Relaxed structures from a DFT study of the intrinsic stacking fault on (111) in a random zinc-blende Ga0.5Al0.5Sb alloy

They can include metastable forms and reference structures, such as a clean host or a free molecule. Learned potentials proposed many of the starting structures, and made any amorphous part.

The alloy (36 Al, 36 Ga and 72 Sb atoms), relaxed in r2SCAN:
144
Lattice="13.0602 -7.5403 0 0 15.0807 0 0 -2.5135 21.361" pbc="T T T"
Al 10.892 -6.281 0.442
Ga 4.354 -2.506 0.439
Al 8.707 -2.502 0.435
Ga 13.056 -2.509 0.444
Ga 10.882 1.25 0.439
Al 2.183 1.261 0.447
Ga 6.527 1.258 0.437
Ga 4.345 5.021 0.438
Al 8.707 5.022 0.437
Ga 2.172 8.793 0.438
Al 6.523 8.797 0.445
Al 0.007 12.564 0.437
Sb 10.895 -6.284 3.116
Sb 4.352 -2.494 3.101
Sb 8.704 -2.5 3.106
Sb 13.044 -2.524 3.103
Sb 10.88 1.246 3.1
Sb 2.177 1.262 3.12
Sb 6.52 1.261 3.1
Sb 4.356 5.014 3.096
Sb 8.724 5.032 3.109
Sb 2.176 8.798 3.096
Sb 6.535 8.801 3.113
Sb 0.006 12.577 3.107
Al 8.717 -5.018 4.003
Ga 10.878 -1.261 3.992
Ga 2.175 -1.246 3.995
Ga 6.529 -1.244 3.985
Ga 0.002 2.511 4.002
Ga 4.35 2.511 3.996
Al 8.707 2.511 3.995
Al 13.056 2.514 3.99
Al 2.171 6.273 3.981
Al 6.535 6.277 3.995
Ga 10.898 6.287 3.999
Al 4.352 10.063 3.986
Sb 6.537 -1.247 6.646
Sb 8.718 -5.025 6.67
Sb 2.17 -1.252 6.653
Sb 10.875 -1.266 6.654
Sb 0.001 2.51 6.659
Sb 4.355 2.524 6.657
Sb 8.709 2.51 6.668
Sb 13.05 2.508 6.662
Sb 2.171 6.27 6.654
Sb 6.534 6.273 6.667
Sb 10.893 6.273 6.656
Sb 4.35 10.055 6.656
Ga 13.056 -7.542 7.54
Al 6.532 -3.763 7.546
Ga 10.893 -3.772 7.546
Al 4.354 0.004 7.539
Ga 8.711 -0.001 7.542
Ga 2.173 3.765 7.543
Ga 6.533 3.764 7.546
Al 4.349 7.533 7.548
Al 13.054 -0.01 7.551
Ga 10.884 3.767 7.551
Al 8.717 7.536 7.553
Al 2.168 11.313 7.551
Sb 13.053 -7.55 10.203
Sb 6.522 -3.758 10.216
Sb 10.893 -3.777 10.206
Sb 4.354 -0.01 10.21
Sb 8.719 0.001 10.203
Sb 2.168 3.769 10.205
Sb 6.528 3.774 10.205
Sb 10.894 3.767 10.21
Sb 0.001 7.535 10.222
Sb 4.344 7.553 10.217
Sb 8.714 7.552 10.222
Sb 2.175 11.314 10.225
Ga 10.894 -6.284 11.103
Ga 4.349 -2.513 11.113
Al 8.713 -2.516 11.107
Ga 13.056 -2.518 11.101
Al 2.171 1.248 11.104
Al 6.533 1.254 11.101
Ga 10.891 1.257 11.092
Al 4.345 5.035 11.101
Al 8.712 5.03 11.106
Ga 2.17 8.801 11.11
Al 6.526 8.807 11.116
Ga 0 12.567 11.103
Sb 10.887 -6.283 13.78
Sb 4.371 -2.51 13.784
Sb 8.711 -2.525 13.791
Sb 13.045 -2.527 13.774
Sb 2.179 1.243 13.788
Sb 6.521 1.255 13.785
Sb 10.879 1.26 13.766
Sb 4.349 5.037 13.784
Sb 8.702 5.042 13.789
Sb 2.185 8.794 13.779
Sb 6.53 8.804 13.801
Sb 0.003 12.578 13.776
Ga 13.057 -7.537 14.676
Ga 6.536 -3.766 14.688
Ga 10.878 -3.781 14.683
Ga 4.356 -0.008 14.686
Al 8.705 -0.004 14.681
Al 13.057 -0.004 14.669
Al 2.171 3.766 14.675
Al 6.524 3.774 14.687
Al 10.884 3.775 14.675
Ga 4.356 7.547 14.683
Ga 8.712 7.555 14.683
Al 2.188 11.314 14.675
Sb 13.049 -7.539 17.347
Sb 6.534 -3.752 17.358
Sb 10.869 -3.771 17.356
Sb 4.361 -0.008 17.358
Sb 8.713 0.001 17.366
Sb 10.887 3.75 17.358
Sb 2.168 3.77 17.354
Sb 6.527 3.755 17.368
Sb 0 7.55 17.359
Sb 4.344 7.543 17.353
Sb 8.712 7.544 17.354
Sb 2.194 11.309 17.361
Ga 10.882 -6.279 18.242
Al 2.173 1.256 18.245
Al 8.712 5.02 18.244
Al 6.525 8.808 18.241
Al 0.003 12.561 18.242
Ga 4.363 -2.513 18.251
Ga 8.704 -2.505 18.251
Al 13.052 -2.511 18.252
Ga 6.532 1.242 18.257
Ga 10.886 1.245 18.258
Al 4.346 5.022 18.252
Ga 2.178 8.8 18.252
Sb 10.89 -6.276 20.904
Sb 4.362 -2.515 20.909
Sb 8.705 -2.499 20.909
Sb 13.055 -2.515 20.924
Sb 10.888 1.243 20.914
Sb 2.17 1.265 20.918
Sb 6.516 1.252 20.914
Sb 4.342 5.019 20.922
Sb 8.707 5.03 20.913
Sb 2.191 8.789 20.912
Sb 6.523 8.803 20.915
Sb 0.007 12.567 20.91

The alloy (36 Al, 36 Ga and 72 Sb atoms), relaxed in r2SCAN:
144
Lattice="13.0602 -7.5403 0 0 15.0807 0 2.1767 1.2567 21.3608" pbc="T T T"
Al 8.706 -2.502 0.436
Ga 13.055 -2.51 0.444
Ga 10.881 1.249 0.439
Al 2.182 1.26 0.447
Ga 6.527 1.258 0.436
Ga 4.345 5.021 0.438
Al 8.706 5.022 0.439
Al 13.067 5.023 0.438
Ga 2.172 8.792 0.437
Al 6.522 8.798 0.445
Al 10.891 8.8 0.442
Ga 4.355 12.573 0.44
Sb 8.702 -2.504 3.106
Sb 13.042 -2.527 3.103
Sb 10.879 1.243 3.1
Sb 2.174 1.258 3.119
Sb 6.518 1.258 3.099
Sb 4.354 5.011 3.096
Sb 8.722 5.028 3.11
Sb 13.065 5.033 3.108
Sb 2.173 8.794 3.096
Sb 6.533 8.797 3.113
Sb 10.893 8.794 3.115
Sb 4.35 12.583 3.102
Ga 13.06 -5.031 4.002
Ga 10.876 -1.264 3.992
Ga 6.527 -1.246 3.984
Ga 4.348 2.508 3.995
Al 8.705 2.508 3.994
Al 13.054 2.512 3.99
Al 2.17 6.27 3.981
Al 6.533 6.274 3.996
Ga 10.897 6.285 3.999
Al 4.35 10.06 3.986
Al 8.715 10.06 4.004
Ga 2.175 13.833 3.996
Sb 6.539 -1.242 6.645
Sb 13.062 -5.026 6.659
Sb 10.878 -1.262 6.654
Sb 4.355 2.527 6.656
Sb 8.711 2.513 6.667
Sb 13.052 2.511 6.662
Sb 2.174 6.275 6.654
Sb 6.536 6.276 6.667
Sb 10.896 6.276 6.657
Sb 4.353 10.057 6.657
Sb 8.721 10.058 6.671
Sb 2.173 13.833 6.654
Ga 10.894 -3.768 7.549
Al 4.355 0.007 7.542
Ga 8.713 0.002 7.54
Ga 2.173 3.769 7.541
Ga 6.533 3.766 7.543
Ga 13.058 7.542 7.54
Al 2.17 11.315 7.55
Al 6.534 11.322 7.544
Al 13.055 -0.007 7.551
Ga 10.885 3.768 7.551
Al 4.35 7.535 7.551
Al 8.72 7.538 7.552
Sb 10.893 -3.773 10.21
Sb 4.353 -0.008 10.214
Sb 8.72 0.002 10.201
Sb 13.059 -0.006 10.222
Sb 2.166 3.772 10.202
Sb 6.526 3.772 10.2
Sb 10.893 3.76 10.21
Sb 4.341 7.549 10.221
Sb 8.715 7.547 10.22
Sb 13.053 7.53 10.204
Sb 2.175 11.31 10.222
Sb 6.524 11.323 10.214
Al 8.712 -2.51 11.11
Ga 13.059 -2.515 11.106
Al 2.17 1.255 11.104
Al 6.539 1.256 11.101
Ga 10.89 1.251 11.101
Al 4.344 5.027 11.104
Al 8.71 5.024 11.104
Ga 13.059 5.022 11.095
Ga 2.163 8.799 11.113
Al 6.527 8.808 11.11
Ga 10.893 8.8 11.1
Ga 4.348 12.564 11.11
Sb 8.711 -2.507 13.797
Sb 13.062 -2.516 13.782
Sb 10.883 1.244 13.776
Sb 2.183 1.268 13.788
Sb 6.55 1.26 13.787
Sb 4.356 5.011 13.789
Sb 8.693 5.022 13.787
Sb 13.056 5.031 13.768
Sb 2.159 8.787 13.782
Sb 6.526 8.812 13.789
Sb 10.883 8.812 13.776
Sb 4.363 12.566 13.78
Ga 10.888 -3.762 14.679
Al 4.369 0.004 14.681
Ga 8.716 0.003 14.687
Ga 13.048 -0.01 14.675
Ga 2.173 3.776 14.682
Ga 6.531 3.761 14.693
Al 10.88 3.765 14.676
Al 4.347 7.537 14.675
Al 8.704 7.545 14.679
Al 13.061 7.546 14.674
Al 2.175 11.31 14.672
Ga 6.535 11.32 14.683
Sb 10.889 -3.769 17.352
Sb 4.372 -0.002 17.365
Sb 8.713 0.018 17.357
Sb 13.044 0.001 17.351
Sb 2.166 3.773 17.351
Sb 6.537 3.763 17.363
Sb 10.889 3.769 17.363
Sb 4.345 7.542 17.354
Sb 8.706 7.526 17.362
Sb 13.062 7.52 17.359
Sb 2.178 11.323 17.361
Sb 6.522 11.314 17.353
Al 8.704 -2.503 18.241
Ga 13.056 -2.507 18.24
Al 2.179 1.251 18.242
Al 4.349 5.028 18.247
Al 2.166 8.801 18.25
Al 6.524 8.792 18.249
Al 10.888 8.789 18.246
Ga 6.543 1.257 18.252
Ga 10.881 1.266 18.252
Ga 8.711 5.013 18.255
Ga 13.061 5.016 18.258
Ga 4.357 12.57 18.256
Sb 8.7 -2.508 20.914
Sb 13.066 -2.505 20.902
Sb 2.184 1.257 20.91
Sb 6.54 1.255 20.91
Sb 10.882 1.271 20.909
Sb 4.347 5.036 20.92
Sb 8.694 5.022 20.913
Sb 13.064 5.013 20.914
Sb 2.172 8.796 20.922
Sb 6.52 8.789 20.921
Sb 10.884 8.8 20.914
Sb 4.367 12.56 20.914

The alloy (36 Al, 36 Ga and 72 Sb atoms), relaxed in r2SCAN:
144
Lattice="13.0602 -7.5403 0 0 15.0807 0 -2.1767 1.2567 21.3609" pbc="T T T"
Al 10.891 -6.282 0.442
Ga 4.355 -2.507 0.441
Al 8.707 -2.504 0.436
Ga 10.882 1.249 0.438
Al 2.184 1.261 0.447
Ga 6.527 1.258 0.437
Ga -0.004 5.03 0.445
Ga 4.345 5.022 0.438
Al 8.707 5.022 0.437
Ga 2.173 8.793 0.439
Al 6.522 8.796 0.444
Al 0.008 12.563 0.437
Sb 10.896 -6.287 3.115
Sb 4.354 -2.497 3.103
Sb 8.705 -2.504 3.107
Sb 10.883 1.242 3.099
Sb 2.178 1.259 3.119
Sb 6.522 1.258 3.1
Sb -0.015 5.012 3.104
Sb 4.357 5.011 3.095
Sb 8.726 5.028 3.109
Sb 2.178 8.795 3.096
Sb 6.537 8.797 3.113
Sb 0.008 12.573 3.107
Al 8.717 -5.021 4.004
Ga 10.879 -1.264 3.992
Ga 2.176 -1.248 3.995
Ga 6.53 -1.246 3.985
Ga 0.003 2.508 4.002
Ga 4.351 2.509 3.995
Al 8.709 2.509 3.994
Al 2.172 6.271 3.981
Al 6.536 6.274 3.995
Ga 10.9 6.285 3.999
Al -0.002 10.052 3.99
Al 4.354 10.06 3.987
Sb 6.535 -1.243 6.646
Sb 8.715 -5.021 6.672
Sb 10.874 -1.262 6.654
Sb 2.168 -1.248 6.653
Sb -0.002 2.513 6.659
Sb 4.353 2.527 6.656
Sb 8.707 2.514 6.667
Sb 2.168 6.275 6.654
Sb 6.532 6.276 6.666
Sb 10.892 6.276 6.657
Sb -0.012 10.051 6.662
Sb 4.349 10.057 6.657
Al 6.53 -3.758 7.548
Ga 10.891 -3.768 7.548
Al 4.352 0.007 7.541
Ga 8.71 0.002 7.54
Ga 2.171 3.769 7.539
Ga 6.53 3.766 7.546
Ga 10.883 3.769 7.55
Al 2.167 11.316 7.549
Ga -0.006 15.082 7.542
Al -0.009 7.534 7.554
Al 4.347 7.535 7.55
Al 8.715 7.539 7.551
Sb 6.522 -3.755 10.218
Sb 10.893 -3.774 10.209
Sb 4.355 -0.011 10.213
Sb 8.72 0.001 10.2
Sb 2.168 3.769 10.199
Sb 6.526 3.771 10.204
Sb 10.895 3.763 10.208
Sb -0.001 7.534 10.226
Sb 4.343 7.551 10.219
Sb 8.715 7.55 10.219
Sb 2.177 11.313 10.222
Sb -0.004 15.07 10.205
Ga 10.896 -6.282 11.099
Al 8.712 -2.511 11.108
Al 2.175 1.253 11.103
Al 6.536 1.251 11.102
Ga 10.887 1.254 11.098
Ga 0.001 5.02 11.103
Al 4.341 5.03 11.102
Al 8.713 5.026 11.1
Ga 2.167 8.804 11.11
Al 6.527 8.809 11.112
Ga 0.002 12.562 11.099
Ga 4.346 12.566 11.12
Sb 10.894 -6.275 13.775
Sb 4.356 -2.508 13.792
Sb 8.711 -2.512 13.794
Sb 6.534 1.244 13.788
Sb 10.864 1.248 13.773
Sb 2.194 1.261 13.787
Sb 0.004 5.01 13.777
Sb 4.341 5.022 13.786
Sb 8.703 5.028 13.781
Sb 2.172 8.809 13.778
Sb 6.528 8.814 13.793
Sb 0.006 12.566 13.772
Ga 6.533 -3.756 14.687
Ga 10.885 -3.769 14.676
Al 0.015 0.002 14.679
Ga 4.361 0.002 14.686
Ga 8.7 -0.008 14.69
Ga 2.176 3.763 14.689
Al 6.525 3.764 14.685
Al 10.884 3.768 14.676
Al -0.009 7.537 14.663
Al 4.348 7.544 14.682
Al 8.71 7.548 14.677
Ga 2.178 11.317 14.671
Sb 10.874 -3.77 17.347
Sb -0.01 7.54 17.346
Sb 2.168 11.313 17.345
Sb 6.533 -3.766 17.357
Sb 0.018 -0.003 17.364
Sb 4.358 0.016 17.356
Sb 8.692 0.002 17.361
Sb 2.182 3.763 17.36
Sb 6.533 3.771 17.369
Sb 10.886 3.781 17.363
Sb 4.348 7.526 17.364
Sb 8.711 7.523 17.36
Al 4.346 -2.503 18.242
Ga 8.705 -2.508 18.24
Al -0.005 5.028 18.245
Al 2.166 8.793 18.247
Al 6.533 8.789 18.243
Al 10.888 8.791 18.244
Ga 2.188 1.257 18.25
Ga 6.525 1.266 18.253
Al 10.877 1.26 18.253
Ga 4.353 5.013 18.257
Ga 8.708 5.017 18.257
Ga 0.005 12.569 18.254
Sb 10.891 -6.283 20.911
Sb 4.345 -2.508 20.915
Sb 8.714 -2.506 20.903
Sb 2.186 1.255 20.909
Sb 6.527 1.271 20.91
Sb 10.88 1.255 20.924
Sb -0.007 5.036 20.918
Sb 4.339 5.022 20.914
Sb 8.711 5.014 20.913
Sb 2.164 8.79 20.919
Sb 6.53 8.8 20.912
Sb 0.015 12.56 20.913

The alloy (36 Al, 36 Ga and 72 Sb atoms), relaxed in r2SCAN:
144
Lattice="13.0602 -7.5403 0 0 15.0807 0 2.1767 1.2567 21.3613" pbc="T T T"
Al 8.707 -2.501 0.439
Ga 10.883 1.248 0.448
Ga 6.524 1.256 0.442
Ga 4.345 5.023 0.446
Al 8.706 5.023 0.441
Al 13.066 5.021 0.437
Ga 2.175 8.792 0.444
Al 6.523 8.798 0.447
Al 10.892 8.8 0.443
Ga 4.353 12.572 0.446
Ga 13.057 -2.508 0.45
Al 2.181 1.26 0.451
Sb 8.704 -2.502 3.11
Sb 13.044 -2.526 3.109
Sb 10.882 1.244 3.106
Sb 2.175 1.259 3.122
Sb 6.519 1.259 3.104
Sb 4.357 5.012 3.102
Sb 8.725 5.03 3.112
Sb 13.066 5.034 3.109
Sb 2.177 8.796 3.101
Sb 6.536 8.799 3.115
Sb 10.895 8.794 3.116
Sb 4.351 12.584 3.107
Ga 13.06 -5.032 4.004
Ga 10.877 -1.263 3.998
Ga 6.528 -1.245 3.989
Ga 4.348 2.508 3.998
Al 8.706 2.51 3.997
Al 13.057 2.513 3.994
Al 2.171 6.272 3.986
Al 6.535 6.276 3.999
Ga 10.899 6.286 4.003
Al 4.353 10.06 3.99
Al 8.717 10.061 4.005
Ga 2.173 13.833 3.999
Sb 6.534 -1.244 6.649
Sb 13.057 -5.028 6.661
Sb 10.874 -1.264 6.66
Sb 4.351 2.525 6.659
Sb 8.707 2.511 6.67
Sb 13.049 2.508 6.666
Sb 2.169 6.273 6.659
Sb 6.533 6.273 6.671
Sb 10.892 6.273 6.661
Sb 4.349 10.055 6.66
Sb 8.716 10.056 6.672
Sb 2.167 13.83 6.657
Al 4.35 0.005 7.544
Ga 8.709 0.001 7.545
Ga 2.17 3.767 7.544
Ga 6.53 3.763 7.548
Ga 13.054 7.541 7.545
Al 6.532 11.32 7.547
Ga 10.89 -3.77 7.55
Al 13.053 -0.008 7.558
Ga 10.883 3.766 7.554
Al 4.348 7.533 7.554
Al 8.717 7.537 7.556
Al 2.168 11.314 7.554
Sb 10.894 -3.773 10.21
Sb 4.351 -0.01 10.217
Sb 8.721 0.005 10.206
Sb 13.065 -0.003 10.23
Sb 2.167 3.774 10.204
Sb 6.53 3.771 10.205
Sb 10.897 3.762 10.213
Sb 13.054 7.533 10.208
Sb 4.346 7.551 10.224
Sb 8.718 7.551 10.225
Sb 2.178 11.313 10.227
Sb 6.525 11.326 10.217
Al 8.714 -2.509 11.106
Ga 13.056 -2.516 11.101
Al 2.171 1.257 11.103
Al 6.533 1.253 11.099
Ga 10.893 1.253 11.099
Al 4.347 5.028 11.099
Al 8.715 5.026 11.099
Ga 13.061 5.025 11.094
Ga 2.173 8.805 11.114
Al 6.529 8.81 11.11
Ga 10.895 8.801 11.102
Ga 4.35 12.564 11.113
Sb 8.707 -2.505 13.78
Sb 13.052 -2.515 13.761
Sb 6.522 1.247 13.772
Sb 10.88 1.243 13.76
Sb 2.171 1.266 13.776
Sb 4.356 5.013 13.77
Sb 8.706 5.021 13.769
Sb 13.057 5.029 13.754
Sb 2.189 8.801 13.769
Sb 6.533 8.807 13.779
Sb 10.884 8.809 13.765
Sb 4.361 12.569 13.769
Ga 13.054 -5.016 14.656
Ga 6.527 -1.259 14.665
Ga 10.885 -1.261 14.661
Ga 4.353 2.505 14.665
Al 8.703 2.503 14.669
Al 13.058 2.512 14.653
Al 2.176 6.277 14.659
Al 6.531 6.282 14.668
Al 10.882 6.286 14.662
Ga 4.361 10.064 14.659
Ga 8.71 10.065 14.657
Al 2.175 13.822 14.664
Sb 13.063 -5.014 17.328
Sb 6.519 -1.25 17.337
Sb 10.892 -1.242 17.337
Sb 4.367 2.506 17.335
Sb 13.047 2.517 17.341
Sb 2.174 6.281 17.341
Sb 6.543 6.275 17.348
Sb 10.886 6.271 17.348
Sb 4.35 10.062 17.334
Sb 8.711 10.059 17.328
Sb 2.169 13.806 17.348
Sb 8.707 2.507 17.354
Al 8.706 -2.504 18.229
Ga 13.059 -2.506 18.233
Al 2.181 1.253 18.225
Ga 6.534 1.252 18.238
Ga 10.883 1.264 18.244
Al 4.358 5.023 18.24
Ga 13.056 5.015 18.247
Al 2.169 8.802 18.239
Al 6.532 8.799 18.232
Al 10.888 8.799 18.229
Ga 4.354 12.568 18.239
Ga 8.713 5.015 18.25
Sb 8.699 -2.506 20.915
Sb 13.068 -2.504 20.906
Sb 2.184 1.255 20.906
Sb 6.536 1.251 20.91
Sb 10.882 1.273 20.913
Sb 4.348 5.036 20.924
Sb 8.692 5.022 20.92
Sb 13.061 5.009 20.915
Sb 2.175 8.798 20.925
Sb 6.521 8.789 20.919
Sb 10.884 8.801 20.911
Sb 4.368 12.558 20.913

The alloy (36 Al, 36 Ga and 72 Sb atoms), relaxed in r2SCAN:
144
Lattice="13.0602 -7.5403 0 0 15.0807 0 -2.1767 1.2567 21.3606" pbc="T T T"
Al 10.891 -6.28 0.441
Ga 4.353 -2.506 0.447
Al 8.708 -2.501 0.438
Ga 10.882 1.247 0.446
Ga 6.523 1.256 0.443
Ga 4.344 5.021 0.446
Al 8.705 5.022 0.438
Ga 2.174 8.79 0.445
Al 0.005 12.563 0.441
Al 2.18 1.262 0.45
Ga -0.004 5.031 0.453
Al 6.523 8.797 0.45
Sb 10.894 -6.286 3.115
Sb 4.351 -2.496 3.108
Sb 8.705 -2.502 3.108
Sb 10.881 1.243 3.105
Sb 2.175 1.259 3.123
Sb 6.518 1.259 3.104
Sb -0.016 5.013 3.11
Sb 4.356 5.012 3.102
Sb 8.724 5.031 3.11
Sb 2.176 8.795 3.102
Sb 6.536 8.798 3.118
Sb 0.005 12.575 3.111
Al 8.717 -5.02 4.005
Ga 10.878 -1.263 3.998
Ga 2.174 -1.247 4
Ga 6.53 -1.246 3.988
Ga 0.001 2.508 4.005
Ga 4.349 2.508 3.999
Al 8.707 2.51 3.996
Al 2.172 6.271 3.987
Al 6.535 6.275 4
Ga 10.898 6.286 4.003
Al -0.004 10.054 3.994
Al 4.353 10.061 3.991
Sb 6.538 -1.245 6.649
Sb 8.72 -5.024 6.673
Sb 2.171 -1.25 6.658
Sb 10.877 -1.264 6.66
Sb 0.001 2.512 6.662
Sb 4.355 2.525 6.66
Sb 8.711 2.511 6.669
Sb 2.173 6.273 6.659
Sb 6.537 6.273 6.671
Sb 10.895 6.274 6.661
Sb -0.007 10.049 6.666
Sb 4.353 10.054 6.66
Al 6.534 -3.761 7.547
Al 4.354 0.005 7.543
Ga 8.712 0.001 7.545
Ga 2.172 3.767 7.544
Ga 6.534 3.763 7.547
Ga -0.004 15.081 7.545
Ga 10.893 -3.77 7.551
Ga 10.885 3.767 7.554
Al -0.005 7.533 7.558
Al 4.351 7.533 7.555
Al 8.719 7.537 7.556
Al 2.17 11.314 7.554
Sb 6.52 -3.756 10.218
Sb 10.89 -3.773 10.211
Sb 4.348 -0.01 10.216
Sb 8.717 0.006 10.206
Sb 2.162 3.774 10.204
Sb 6.526 3.771 10.205
Sb 10.893 3.762 10.212
Sb 0 7.538 10.23
Sb 4.342 7.551 10.225
Sb 8.714 7.551 10.225
Sb 2.175 11.313 10.227
Sb -0.01 15.073 10.209
Ga 10.892 -6.279 11.103
Al 8.709 -2.509 11.102
Al 2.168 1.258 11.1
Al 6.528 1.253 11.1
Ga 10.89 1.254 11.1
Ga -0.007 5.025 11.103
Al 4.343 5.027 11.099
Al 8.711 5.027 11.098
Ga 2.169 8.804 11.112
Al 6.526 8.809 11.112
Ga -0.002 12.565 11.094
Ga 4.347 12.565 11.116
Sb 10.885 -6.272 13.766
Sb 4.363 -2.51 13.773
Sb 8.706 -2.508 13.775
Sb 6.519 1.248 13.773
Sb 10.882 1.245 13.761
Sb 2.173 1.268 13.771
Sb -0.007 5.023 13.763
Sb 4.356 5.011 13.77
Sb 8.706 5.022 13.768
Sb 2.19 8.799 13.767
Sb 6.536 8.804 13.781
Sb -0.001 12.571 13.753
Ga 8.711 -5.014 14.659
Al 2.174 -1.251 14.662
Ga 6.534 -1.258 14.668
Ga 10.88 -1.264 14.653
Ga -0.002 2.519 14.657
Ga 4.35 2.505 14.67
Al 8.701 2.505 14.666
Al 2.18 6.276 14.661
Al 6.529 6.279 14.672
Al 10.883 6.285 14.661
Al 0.002 10.054 14.654
Ga 4.362 10.061 14.655
Sb 8.712 -5.015 17.33
Sb 2.164 -1.25 17.346
Sb 10.883 -1.257 17.328
Sb 6.536 -1.245 17.341
Sb 0.013 2.508 17.331
Sb 4.352 2.507 17.343
Sb 8.696 2.515 17.349
Sb 2.189 6.277 17.343
Sb 10.879 6.269 17.347
Sb -0.002 10.064 17.341
Sb 4.353 10.059 17.329
Sb 6.533 6.268 17.354
Al 10.891 -6.285 18.226
Al 4.35 -2.505 18.236
Ga 8.711 -2.504 18.225
Ga 2.181 1.257 18.236
Ga 6.527 1.264 18.238
Al 10.878 1.259 18.24
Al 0.003 5.024 18.234
Ga 4.357 5.013 18.245
Ga 8.706 5.016 18.247
Al 2.178 8.798 18.236
Al 6.533 8.799 18.227
Ga -0.001 12.57 18.249
Sb 10.89 -6.285 20.907
Sb 4.346 -2.507 20.919
Sb 8.716 -2.503 20.901
Sb 2.182 1.254 20.909
Sb 6.526 1.274 20.91
Sb 10.881 1.255 20.925
Sb -0.007 5.037 20.92
Sb 4.337 5.02 20.916
Sb 8.709 5.01 20.915
Sb 2.168 8.787 20.921
Sb 6.529 8.801 20.909
Sb 0.013 12.558 20.919

The alloy (36 Al, 36 Ga and 72 Sb atoms), relaxed in r2SCAN:
144
Lattice="13.0602 -7.5403 0 0 15.0807 0 0 -2.5135 21.3609" pbc="T T T"
Al 10.891 -6.28 0.445
Ga 4.354 -2.507 0.449
Al 8.707 -2.498 0.437
Ga 10.882 1.247 0.447
Al 2.181 1.261 0.448
Ga 6.525 1.256 0.44
Ga 4.345 5.019 0.447
Al 8.705 5.018 0.439
Ga 2.174 8.791 0.442
Al 6.522 8.798 0.449
Al 0.005 12.559 0.44
Ga 13.057 -2.508 0.452
Sb 10.895 -6.286 3.117
Sb 4.351 -2.497 3.109
Sb 8.704 -2.501 3.108
Sb 13.044 -2.526 3.11
Sb 10.881 1.243 3.105
Sb 2.176 1.26 3.121
Sb 6.519 1.259 3.103
Sb 4.357 5.01 3.103
Sb 8.725 5.028 3.111
Sb 2.176 8.796 3.1
Sb 6.535 8.798 3.116
Sb 0.005 12.573 3.111
Al 8.717 -5.019 4.005
Ga 10.877 -1.262 3.998
Ga 2.173 -1.246 3.999
Ga 6.529 -1.244 3.988
Ga 0.001 2.509 4.005
Ga 4.349 2.508 3.999
Al 8.706 2.51 3.998
Al 13.056 2.513 3.995
Al 2.172 6.272 3.986
Al 6.536 6.275 3.999
Ga 10.898 6.286 4.002
Al 4.352 10.06 3.99
Sb 6.536 -1.241 6.649
Sb 8.718 -5.021 6.672
Sb 10.876 -1.26 6.659
Sb 2.168 -1.247 6.657
Sb -0.001 2.515 6.662
Sb 4.354 2.528 6.66
Sb 8.709 2.514 6.671
Sb 13.051 2.511 6.667
Sb 2.172 6.277 6.659
Sb 6.535 6.276 6.67
Sb 10.893 6.277 6.661
Sb 4.351 10.057 6.661
Ga 13.055 -7.538 7.545
Al 6.533 -3.758 7.546
Ga 10.892 -3.767 7.55
Al 4.351 0.007 7.544
Ga 8.71 0.003 7.545
Ga 2.171 3.77 7.543
Ga 6.532 3.766 7.548
Al 13.054 -0.006 7.558
Ga 10.884 3.769 7.554
Al 4.35 7.536 7.555
Al 8.718 7.54 7.556
Al 2.169 11.317 7.553
Sb 13.052 -7.553 10.209
Sb 6.523 -3.759 10.216
Sb 10.893 -3.775 10.209
Sb 4.349 -0.013 10.217
Sb 8.719 0.001 10.207
Sb 2.164 3.771 10.204
Sb 6.527 3.768 10.206
Sb 10.895 3.758 10.213
Sb 0.003 7.534 10.23
Sb 4.345 7.547 10.225
Sb 8.715 7.547 10.225
Sb 2.176 11.31 10.227
Ga 10.893 -6.28 11.099
Ga 4.349 -2.519 11.112
Al 8.711 -2.513 11.104
Ga 13.056 -2.519 11.105
Al 6.53 1.249 11.1
Ga 10.891 1.25 11.098
Al 2.168 1.255 11.101
Al 4.344 5.025 11.099
Al 8.713 5.023 11.101
Ga 2.172 8.802 11.111
Al 6.529 8.808 11.112
Ga -0.001 12.561 11.097
Sb 10.882 -6.268 13.76
Sb 4.363 -2.512 13.769
Sb 8.706 -2.507 13.778
Sb 13.053 -2.515 13.766
Sb 6.521 1.245 13.774
Sb 10.881 1.244 13.758
Sb 2.17 1.268 13.773
Sb 4.355 5.013 13.77
Sb 8.706 5.02 13.77
Sb 13.058 5.028 13.758
Sb 2.191 8.801 13.766
Sb 6.536 8.812 13.782
Ga 8.714 -5.013 14.666
Ga 13.051 -5.02 14.656
Al 2.179 -1.255 14.66
Ga 6.53 -1.262 14.668
Ga 10.88 -1.262 14.657
Ga 4.351 2.504 14.665
Al 8.703 2.499 14.67
Al 2.178 6.281 14.662
Al 6.529 6.286 14.666
Al 10.882 6.293 14.656
Al 0.001 10.047 14.655
Ga 4.358 10.064 14.66
Sb 8.717 -5.012 17.339
Sb 13.057 -5.027 17.329
Sb 2.188 -1.267 17.342
Sb 6.527 -1.262 17.341
Sb 10.876 -1.254 17.332
Sb 4.364 2.507 17.336
Sb 13.053 2.501 17.343
Sb 2.176 6.293 17.345
Sb 6.532 6.286 17.344
Sb 10.887 6.297 17.339
Sb 4.343 10.062 17.334
Sb 8.71 2.5 17.353
Ga 10.887 -6.271 18.233
Ga 4.36 -2.517 18.239
Ga 8.707 -2.501 18.231
Al 13.054 -2.51 18.237
Ga 6.532 1.244 18.239
Ga 10.882 1.242 18.241
Al 2.18 1.253 18.232
Al 4.354 5.024 18.24
Al 8.713 5.026 18.239
Ga 2.177 8.804 18.242
Al 6.529 8.809 18.234
Al 0.003 12.564 18.235
Sb 10.892 -6.272 20.907
Sb 4.36 -2.518 20.91
Sb 8.705 -2.494 20.905
Sb 13.056 -2.514 20.924
Sb 6.513 1.25 20.912
Sb 10.886 1.237 20.912
Sb 2.17 1.268 20.919
Sb 4.344 5.014 20.924
Sb 8.707 5.028 20.918
Sb 2.192 8.789 20.915
Sb 6.523 8.806 20.918
Sb 0.006 12.564 20.913
